Relaxed structures: P6222 NbSi2(10-11) on Pnma Ni2Si(001)

2 cells of NbSi2(10-11) on 4 of Ni2Si(001), with [1-210] along [100]; the film is strained by +2.7% and −4.8% in the plane and +1.0% along its normal. The learned potential PET-MAD placed the film on the substrate, for up to three pairs of terminations. DFT then relaxed up to 6 Å on each side of the interface, with the rest of the substrate held and the rest of the film rigid, and the same atoms of each slab alone.

The interface (24 Nb, 64 Ni and 80 Si atoms), relaxed in r2SCAN+rVV10:
168
Lattice="0 4.9128 0 -14.7919 0 0 0 0 40.96" pbc="T T F"
Ni -13.867 1.605 6.798
Ni -10.169 1.605 6.798
Ni -6.471 1.605 6.798
Ni -2.773 1.605 6.798
Si -13.867 3.96 7.007
Si -10.169 3.96 7.007
Si -6.471 3.96 7.007
Si -2.773 3.96 7.007
Ni -12.019 0.251 7.737
Ni -8.322 0.251 7.737
Ni -4.624 0.251 7.737
Ni -0.926 0.251 7.737
Ni -12.019 2.745 8.1
Ni -8.321 2.745 8.1
Ni -4.623 2.745 8.1
Ni -0.925 2.745 8.1
Si -13.866 1.534 8.966
Si -10.168 1.534 8.966
Si -6.47 1.534 8.966
Si -2.772 1.534 8.966
Ni -13.868 4.099 9.306
Ni -10.17 4.099 9.306
Ni -6.472 4.099 9.306
Ni -2.774 4.099 9.306
Ni -12.017 0.856 10.138
Ni -8.319 0.856 10.138
Ni -4.621 0.856 10.138
Ni -0.923 0.856 10.138
Si -12.017 3.449 10.469
Si -8.319 3.449 10.469
Si -4.621 3.449 10.469
Si -0.923 3.449 10.469
Ni -13.867 2.253 11.191
Ni -10.169 2.253 11.191
Ni -6.471 2.253 11.191
Ni -2.773 2.253 11.191
Ni -13.867 4.702 11.753
Ni -10.169 4.702 11.753
Ni -6.471 4.702 11.753
Ni -2.773 4.702 11.753
Si -12.018 1.026 12.4
Si -8.32 1.026 12.4
Si -4.622 1.026 12.4
Si -0.924 1.026 12.4
Ni -12.018 3.296 12.78
Ni -8.32 3.296 12.78
Ni -4.622 3.296 12.78
Ni -0.924 3.296 12.78
Ni -13.867 1.616 13.617
Ni -10.169 1.616 13.617
Ni -6.471 1.616 13.617
Ni -2.773 1.616 13.617
Si -13.867 3.886 13.997
Si -10.169 3.886 13.997
Si -6.471 3.886 13.997
Si -2.773 3.886 13.997
Ni -8.324 0.21 14.619
Ni -4.621 0.213 14.626
Ni -12.027 0.228 14.651
Ni -0.911 0.229 14.691
Ni -4.607 2.659 15.24
Ni -12.015 2.67 15.273
Ni -8.356 2.658 15.259
Ni -0.895 2.684 15.263
Si -6.491 1.354 15.833
Si -2.729 1.436 15.883
Si -10.194 1.484 15.894
Si -13.86 1.434 15.991
Ni -6.546 4.043 16.227
Ni -10.176 4.135 16.241
Ni -13.794 4.074 16.289
Ni -2.771 4.143 16.289
Ni -8.408 0.839 17.09
Ni -4.605 0.831 17.095
Ni -11.942 0.866 17.203
Ni -0.928 0.959 17.307
Si -4.692 3.518 17.4
Si -0.895 3.531 17.423
Si -11.878 3.385 17.516
Si -8.462 3.352 17.55
Ni -6.505 2.142 17.942
Ni -2.88 2.365 18.024
Ni -13.72 2.211 18.322
Ni -6.621 4.523 18.607
Ni -13.938 4.673 18.661
Ni -10.055 4.691 18.74
Ni -2.704 0.012 19.175
Ni -10.106 2.248 19.157
Si -8.169 1.067 19.325
Si -4.962 1.101 19.36
Si -12.085 0.982 19.555
Ni -0.919 2.959 19.56
Ni -4.69 3.384 19.646
Ni -12.081 3.639 19.73
Si -0.648 0.653 20.029
Si -2.855 2.123 20.238
Ni -6.802 2.514 20.395
Si -8.736 3.713 20.422
Nb -13.81 2.568 21.21
Nb -6.372 0.02 21.3
Si -3.835 4.888 21.282
Si -11.2 2.44 21.363
Nb -9.048 1.199 21.778
Nb -1.698 3.718 21.928
Si -14.434 0.203 22.332
Nb -4.509 2.45 22.335
Nb -11.925 4.897 22.324
Si -7.024 2.597 22.579
Si -9.73 3.711 22.843
Si -2.357 1.231 22.934
Si -12.63 2.409 23.544
Si -0.283 2.411 23.575
Si -7.69 4.879 23.581
Si -5.225 4.875 23.589
Si -10.549 1.171 24.183
Si -3.162 3.634 24.236
Nb -0.997 0 24.741
Si -13.265 0.093 24.663
Si -5.871 2.522 24.738
Nb -8.426 2.495 24.757
Nb -3.789 1.192 25.342
Nb -11.184 3.65 25.317
Nb -13.976 2.464 25.909
Nb -6.595 4.907 25.918
Si -9.116 0.1 25.962
Si -1.705 2.548 25.977
Si -11.839 1.192 26.467
Si -4.443 3.648 26.467
Si -9.755 2.404 27.102
Si -7.293 2.4 27.108
Si -14.689 4.856 27.108
Si -2.359 4.86 27.102
Si -5.21 1.191 27.738
Si -12.607 3.648 27.738
Si -7.96 0.069 28.239
Si -0.564 2.525 28.239
Nb -10.472 0.002 28.292
Nb -3.076 2.459 28.292
Nb -13.272 1.209 28.875
Nb -5.876 3.666 28.875
Nb -8.663 2.454 29.445
Nb -1.267 4.911 29.445
Si -3.789 0.084 29.474
Si -11.185 2.54 29.474
Si -6.548 1.195 30.001
Si -13.944 3.651 30.001
Si -4.443 2.39 30.621
Si -11.839 4.847 30.621
Si -1.998 2.412 30.653
Si -9.394 4.869 30.653
Si -14.737 1.206 31.281
Si -7.341 3.663 31.281
Si -2.627 0.037 31.748
Nb -12.537 2.453 31.747
Si -10.023 2.493 31.748
Nb -5.141 4.909 31.747
Nb -7.93 1.16 32.43
Nb -0.534 3.616 32.43
Si -13.25 0.139 32.811
Si -5.854 2.596 32.811
Nb -3.365 2.454 32.967
Nb -10.761 4.91 32.967
Si -1.324 1.017 33.602
Si -8.72 3.473 33.602
Si -11.04 2.42 34.077
Si -3.644 4.877 34.077
Si -5.873 0.795 34.241
Si -13.269 3.252 34.241

The strained slab of P6222 NbSi2(10-11) alone (24 Nb and 48 Si atoms), relaxed in r2SCAN+rVV10:
72
Lattice="0 4.9128 0 -14.7919 0 0 0 0 26.88" pbc="T T F"
Si -1.192 1.216 6.689
Si -8.588 3.672 6.689
Si -3.853 0.001 7.244
Si -11.249 2.458 7.244
Nb -6.378 0.118 7.255
Nb -13.774 2.575 7.255
Nb -9.097 1.216 7.848
Nb -1.701 3.672 7.848
Si -14.414 0.167 8.211
Si -7.018 2.623 8.211
Nb -11.907 0.004 8.35
Nb -4.511 2.461 8.35
Si -2.363 1.224 8.836
Si -9.759 3.681 8.836
Si -12.618 2.425 9.528
Si -0.275 2.406 9.536
Si -7.671 4.862 9.536
Si -5.222 4.881 9.528
Si -10.542 1.199 10.167
Si -3.146 3.656 10.167
Si -13.274 0.127 10.622
Si -5.878 2.584 10.622
Nb -1.003 0.017 10.696
Nb -8.399 2.473 10.696
Nb -3.802 1.222 11.301
Nb -11.198 3.678 11.301
Nb -6.586 0.027 11.875
Si -9.106 0.106 11.922
Nb -13.982 2.483 11.875
Si -1.71 2.562 11.922
Si -11.838 1.208 12.422
Si -4.442 3.665 12.422
Si -9.754 2.42 13.056
Si -7.292 2.417 13.063
Si -14.688 4.873 13.063
Si -2.358 4.877 13.056
Si -5.209 1.208 13.693
Si -12.605 3.664 13.693
Nb -10.471 0.019 14.247
Si -7.958 0.085 14.194
Nb -3.075 2.475 14.247
Si -0.563 2.542 14.194
Nb -13.271 1.226 14.83
Nb -5.875 3.682 14.83
Nb -1.266 0.014 15.4
Si -3.788 0.1 15.428
Nb -8.662 2.471 15.4
Si -11.184 2.557 15.428
Si -6.547 1.212 15.956
Si -13.943 3.668 15.956
Si -4.442 2.407 16.576
Si -1.997 2.429 16.608
Si -11.838 4.863 16.576
Si -9.393 4.885 16.608
Si -14.736 1.223 17.235
Si -7.34 3.679 17.235
Nb -5.14 0.013 17.702
Si -2.626 0.053 17.703
Nb -12.536 2.469 17.702
Si -10.022 2.51 17.703
Nb -7.929 1.176 18.385
Nb -0.533 3.633 18.385
Si -13.249 0.156 18.766
Si -5.853 2.612 18.766
Nb -10.76 0.014 18.922
Nb -3.364 2.47 18.922
Si -1.323 1.033 19.557
Si -8.719 3.49 19.557
Si -11.039 2.437 20.032
Si -3.643 4.893 20.032
Si -5.872 0.812 20.196
Si -13.268 3.268 20.196

The interface (24 Nb, 64 Ni and 80 Si atoms), relaxed in r2SCAN+rVV10:
168
Lattice="0 4.9128 0 -14.7919 0 0 0 0 40.32" pbc="T T F"
Ni -13.867 1.605 6.527
Ni -10.169 1.605 6.527
Ni -6.471 1.605 6.527
Ni -2.773 1.605 6.527
Si -13.867 3.96 6.736
Si -10.169 3.96 6.736
Si -6.471 3.96 6.736
Si -2.773 3.96 6.736
Ni -12.019 0.251 7.465
Ni -8.322 0.251 7.465
Ni -4.624 0.251 7.465
Ni -0.926 0.251 7.465
Ni -12.019 2.745 7.829
Ni -8.321 2.745 7.829
Ni -4.623 2.745 7.829
Ni -0.925 2.745 7.829
Si -13.866 1.534 8.695
Si -10.168 1.534 8.695
Si -6.47 1.534 8.695
Si -2.772 1.534 8.695
Ni -13.868 4.099 9.035
Ni -10.17 4.099 9.035
Ni -6.472 4.099 9.035
Ni -2.774 4.099 9.035
Ni -12.017 0.856 9.867
Ni -8.319 0.856 9.867
Ni -4.621 0.856 9.867
Ni -0.923 0.856 9.867
Si -12.017 3.449 10.198
Si -8.319 3.449 10.198
Si -4.621 3.449 10.198
Si -0.923 3.449 10.198
Ni -13.867 2.253 10.92
Ni -10.169 2.253 10.92
Ni -6.471 2.253 10.92
Ni -2.773 2.253 10.92
Ni -13.867 4.702 11.482
Ni -10.169 4.702 11.482
Ni -6.471 4.702 11.482
Ni -2.773 4.702 11.482
Si -12.018 1.026 12.129
Si -8.32 1.026 12.129
Si -4.622 1.026 12.129
Si -0.924 1.026 12.129
Ni -12.018 3.296 12.509
Ni -8.32 3.296 12.509
Ni -4.622 3.296 12.509
Ni -0.924 3.296 12.509
Ni -13.867 1.616 13.346
Ni -10.169 1.616 13.346
Ni -6.471 1.616 13.346
Ni -2.773 1.616 13.346
Si -13.867 3.886 13.726
Si -10.169 3.886 13.726
Si -6.471 3.886 13.726
Si -2.773 3.886 13.726
Ni -0.919 0.201 14.329
Ni -12.002 0.208 14.373
Ni -8.324 0.209 14.393
Ni -4.633 0.203 14.352
Ni -11.968 2.663 15.014
Ni -8.346 2.67 15.011
Ni -4.655 2.664 14.97
Ni -0.89 2.658 14.953
Si -13.817 1.421 15.601
Si -10.157 1.391 15.639
Si -2.776 1.393 15.562
Si -6.507 1.432 15.651
Ni -2.786 4.045 15.944
Ni -6.508 4.036 16.043
Ni -13.802 4.067 16.012
Ni -10.137 4.044 16.123
Ni -0.885 0.824 16.734
Ni -4.648 0.885 16.781
Ni -12.009 0.779 16.878
Ni -8.318 0.855 16.901
Si -0.894 3.497 17.136
Si -11.963 3.418 17.297
Si -4.625 3.461 17.276
Si -8.325 3.449 17.397
Ni -2.719 2.218 17.721
Ni -13.846 2.237 17.84
Ni -10.189 2.006 18.046
Ni -6.492 2.297 18.085
Ni -2.848 4.689 18.298
Ni -6.353 4.821 18.372
Ni -13.921 4.729 18.509
Si -1.079 1.011 18.942
Ni -10.013 4.373 18.861
Si -4.524 1.188 19.004
Si -11.926 0.595 19.205
Si -8.268 0.964 19.211
Ni -0.88 3.174 19.384
Ni -12.026 2.869 19.558
Ni -3.457 3.034 19.91
Ni -7.878 3.52 19.878
Si -5.614 3.629 20.043
Si -13.938 1.692 20.192
Si -9.831 2.496 20.368
Si -2.138 4.717 20.637
Nb -6.375 1.265 21.07
Nb -13.948 4.083 21.194
Si -11.393 4.14 21.308
Si -3.89 1.384 21.419
Nb -9.15 0.267 21.709
Nb -1.691 2.544 21.906
Nb -11.968 1.585 22.235
Si -7.069 3.712 22.204
Nb -4.506 3.843 22.362
Si -14.447 1.288 22.562
Si -9.773 2.721 22.858
Si -2.387 0.135 23.043
Si -7.724 1.483 23.463
Si -5.296 1.463 23.517
Si -12.679 4.018 23.514
Si -0.329 3.907 23.567
Si -10.589 0.325 24.131
Si -3.206 2.665 24.236
Si -5.932 3.793 24.623
Si -13.29 1.396 24.697
Nb -8.446 3.921 24.667
Nb -1.042 1.423 24.765
Nb -3.859 0.232 25.324
Nb -11.222 2.74 25.262
Si -9.145 1.371 25.927
Nb -6.63 1.445 25.876
Si -1.749 3.827 25.927
Nb -14.026 3.901 25.876
Si -11.893 0.255 26.428
Si -4.497 2.711 26.428
Si -14.742 1.503 27.069
Si -2.413 1.499 27.063
Si -9.809 3.956 27.063
Si -7.346 3.959 27.069
Si -5.264 0.255 27.699
Si -12.66 2.712 27.699
Si -8.013 1.378 28.201
Si -0.617 3.834 28.201
Nb -10.525 1.444 28.253
Nb -3.129 3.901 28.253
Nb -13.316 0.24 28.824
Nb -5.92 2.696 28.824
Si -3.862 1.365 29.425
Nb -1.308 1.446 29.397
Si -11.258 3.821 29.425
Nb -8.704 3.902 29.397
Si -6.577 0.275 29.978
Si -13.973 2.731 29.978
Si -11.901 1.485 30.618
Si -9.435 1.502 30.578
Si -4.505 3.941 30.618
Si -2.039 3.959 30.578
Si -14.722 0.247 31.217
Si -7.326 2.703 31.217
Si -2.692 1.347 31.538
Si -10.088 3.803 31.538
Nb -5.183 1.434 31.799
Nb -12.579 3.89 31.799
Nb -8.048 0.267 32.314
Nb -0.652 2.723 32.314
Si -13.278 1.449 32.938
Nb -10.724 1.464 32.894
Si -5.882 3.905 32.938
Nb -3.328 3.92 32.894
Si -0.903 0.249 33.477
Si -8.299 2.705 33.477
Si -2.978 1.492 33.852
Si -10.374 3.949 33.852

The strained slab of P6222 NbSi2(10-11) alone (24 Nb and 48 Si atoms), relaxed in r2SCAN+rVV10:
72
Lattice="0 4.9128 0 -14.7919 0 0 0 0 26.88" pbc="T T F"
Si -14.05 1.468 6.598
Si -6.654 3.924 6.598
Si -1.324 0.231 7.034
Si -8.72 2.687 7.034
Nb -6.375 1.404 7.583
Si -3.837 1.476 7.58
Nb -13.771 3.86 7.583
Si -11.233 3.933 7.579
Nb -9.073 0.245 8.155
Nb -1.677 2.702 8.155
Nb -11.963 1.46 8.657
Nb -4.567 3.916 8.657
Si -14.483 1.26 8.902
Si -7.087 3.716 8.902
Si -2.423 0.226 9.248
Si -9.819 2.682 9.248
Si -7.701 1.49 9.9
Si -5.233 1.489 9.884
Si -12.629 3.945 9.884
Si -0.305 3.947 9.9
Si -10.57 0.281 10.518
Si -3.174 2.737 10.518
Si -13.278 1.372 11.052
Nb -1.038 1.433 11.093
Si -5.882 3.829 11.052
Nb -8.434 3.889 11.093
Nb -3.816 0.255 11.674
Nb -11.212 2.711 11.674
Si -9.122 1.371 12.302
Nb -6.607 1.445 12.25
Si -1.726 3.828 12.302
Nb -14.003 3.902 12.25
Si -11.87 0.255 12.803
Si -4.474 2.712 12.803
Si -14.719 1.503 13.444
Si -2.39 1.5 13.437
Si -9.786 3.956 13.437
Si -7.323 3.96 13.444
Si -5.241 0.256 14.074
Si -12.637 2.712 14.074
Nb -10.502 1.445 14.628
Si -7.99 1.378 14.575
Si -0.594 3.834 14.575
Nb -3.106 3.901 14.628
Nb -13.293 0.24 15.199
Nb -5.897 2.697 15.199
Si -3.839 1.365 15.8
Nb -1.285 1.446 15.772
Si -11.235 3.822 15.8
Nb -8.681 3.903 15.772
Si -6.554 0.275 16.353
Si -13.95 2.732 16.353
Si -11.878 1.485 16.993
Si -9.412 1.502 16.952
Si -4.482 3.942 16.993
Si -2.016 3.959 16.952
Si -14.699 0.247 17.591
Si -7.303 2.703 17.591
Si -2.669 1.347 17.912
Si -10.065 3.803 17.912
Nb -5.16 1.434 18.174
Nb -12.556 3.89 18.174
Nb -8.025 0.267 18.688
Nb -0.629 2.723 18.688
Si -13.255 1.449 19.313
Nb -10.701 1.464 19.268
Si -5.859 3.905 19.313
Nb -3.305 3.921 19.268
Si -0.88 0.249 19.852
Si -8.276 2.705 19.852
Si -2.955 1.493 20.227
Si -10.351 3.949 20.227

The interface (24 Nb, 64 Ni and 80 Si atoms), relaxed in r2SCAN+rVV10:
168
Lattice="0 4.9128 0 -14.7919 0 0 0 0 40.96" pbc="T T F"
Ni -13.869 4.707 6.725
Ni -10.171 4.707 6.725
Ni -6.473 4.707 6.725
Ni -2.775 4.707 6.725
Si -12.019 0.964 7.208
Si -8.322 0.964 7.208
Si -4.623 0.964 7.208
Si -0.926 0.964 7.208
Ni -12.021 3.278 7.587
Ni -8.323 3.278 7.587
Ni -4.625 3.278 7.587
Ni -0.927 3.278 7.587
Ni -13.869 1.688 8.382
Ni -10.171 1.688 8.382
Ni -6.473 1.688 8.382
Ni -2.775 1.688 8.382
Si -13.868 3.917 8.807
Si -10.17 3.917 8.807
Si -6.472 3.917 8.807
Si -2.774 3.917 8.807
Ni -12.021 0.258 9.496
Ni -8.323 0.258 9.496
Ni -4.625 0.258 9.496
Ni -0.927 0.258 9.496
Ni -12.019 2.707 10.049
Ni -8.322 2.707 10.049
Ni -4.624 2.707 10.049
Ni -0.926 2.707 10.049
Si -13.868 1.476 10.687
Si -10.17 1.476 10.687
Si -6.472 1.476 10.687
Si -2.774 1.476 10.687
Ni -13.869 4.104 11.08
Ni -10.171 4.104 11.08
Ni -6.473 4.104 11.08
Ni -2.775 4.104 11.08
Ni -12.018 0.84 11.914
Ni -8.32 0.84 11.914
Ni -4.622 0.84 11.914
Ni -0.924 0.84 11.914
Si -12.018 3.483 12.294
Si -8.32 3.483 12.294
Si -4.622 3.483 12.294
Si -0.924 3.483 12.294
Ni -13.867 2.246 12.94
Ni -10.169 2.246 12.94
Ni -6.471 2.246 12.94
Ni -2.773 2.246 12.94
Ni -13.867 4.702 13.548
Ni -10.169 4.702 13.548
Ni -6.471 4.702 13.548
Ni -2.773 4.702 13.548
Si -12.018 1.026 14.195
Si -8.32 1.026 14.195
Si -4.622 1.026 14.195
Si -0.924 1.026 14.195
Ni -12.019 3.301 14.574
Ni -8.317 3.326 14.614
Ni -4.635 3.315 14.56
Ni -0.924 3.294 14.584
Ni -6.491 1.672 15.318
Ni -13.875 1.577 15.421
Ni -10.162 1.603 15.394
Ni -2.759 1.66 15.423
Si -10.162 3.904 15.838
Si -2.788 3.945 15.758
Si -6.468 3.968 15.819
Si -13.892 3.845 15.853
Ni -12.051 0.163 16.449
Ni -0.915 0.196 16.44
Ni -4.617 0.399 16.462
Ni -8.319 0.305 16.603
Ni -12.092 2.587 16.959
Ni -4.569 2.888 17.019
Ni -0.883 2.629 17.054
Ni -8.416 2.763 17.168
Si -6.441 1.702 17.484
Si -10.262 1.345 17.621
Si -13.871 1.265 17.736
Si -2.907 1.51 17.743
Ni -2.715 4.175 18.008
Ni -6.345 4.348 18.063
Ni -10.373 3.906 18.199
Ni -13.823 3.859 18.259
Ni -1.063 0.863 18.909
Ni -12.104 0.415 19.073
Ni -4.989 1.558 19.134
Si -8.374 4.182 19.064
Ni -7.55 1.318 19.334
Si -11.991 2.647 19.31
Si -0.9 3.303 19.301
Si -4.53 4.193 19.476
Ni -9.956 1.235 19.798
Ni -2.947 2.601 19.799
Ni -13.913 1.657 20.149
Ni -6.555 3.555 20.379
Si -10.721 4.155 20.665
Si -0.71 0.143 20.981
Si -8.502 2.503 20.977
Nb -13.227 3.876 21.306
Nb -5.974 1.096 21.433
Si -3.469 1.238 21.404
Nb -8.621 0.062 21.95
Nb -1.237 2.591 21.911
Nb -11.456 1.345 22.214
Nb -4.117 3.722 22.358
Si -13.929 1.29 22.523
Si -6.593 3.54 22.632
Si -1.989 0.076 23.017
Si -9.363 2.51 23.169
Si -12.13 3.843 23.582
Si -14.601 3.876 23.612
Si -7.262 1.328 23.715
Si -4.801 1.337 23.687
Si -10.112 0.157 24.245
Si -2.714 2.576 24.273
Si -12.798 1.247 24.745
Nb -0.549 1.316 24.812
Si -5.411 3.675 24.799
Nb -7.957 3.748 24.871
Nb -3.343 0.12 25.424
Nb -10.753 2.595 25.422
Nb -6.144 1.32 26.016
Si -1.255 3.684 26.044
Nb -13.524 3.782 25.962
Si -8.672 1.221 26.071
Si -11.39 0.13 26.549
Si -3.994 2.587 26.549
Si -14.24 1.378 27.19
Si -1.91 1.375 27.184
Si -9.306 3.831 27.184
Si -6.844 3.834 27.19
Si -4.761 0.13 27.821
Si -12.158 2.587 27.821
Si -7.511 1.253 28.322
Si -0.115 3.709 28.322
Nb -10.023 1.32 28.375
Nb -2.627 3.776 28.375
Nb -12.823 0.112 28.957
Nb -5.427 2.569 28.957
Nb -0.818 1.324 29.527
Nb -8.214 3.78 29.527
Si -3.34 1.238 29.556
Si -10.736 3.694 29.556
Si -6.099 0.127 30.084
Si -13.495 2.583 30.084
Si -11.39 1.388 30.704
Si -8.945 1.366 30.735
Si -3.994 3.844 30.704
Si -1.549 3.822 30.735
Si -14.288 0.115 31.363
Si -6.892 2.572 31.363
Nb -4.692 1.325 31.829
Si -2.178 1.285 31.831
Si -9.574 3.741 31.831
Nb -12.088 3.782 31.829
Nb -7.481 0.162 32.513
Nb -0.085 2.618 32.513
Si -12.801 1.183 32.894
Si -5.405 3.639 32.894
Nb -10.312 1.325 33.05
Nb -2.916 3.781 33.05
Si -0.875 0.305 33.684
Si -8.271 2.761 33.684
Si -3.195 1.358 34.16
Si -10.591 3.814 34.16
Si -5.424 0.526 34.324
Si -12.82 2.983 34.324
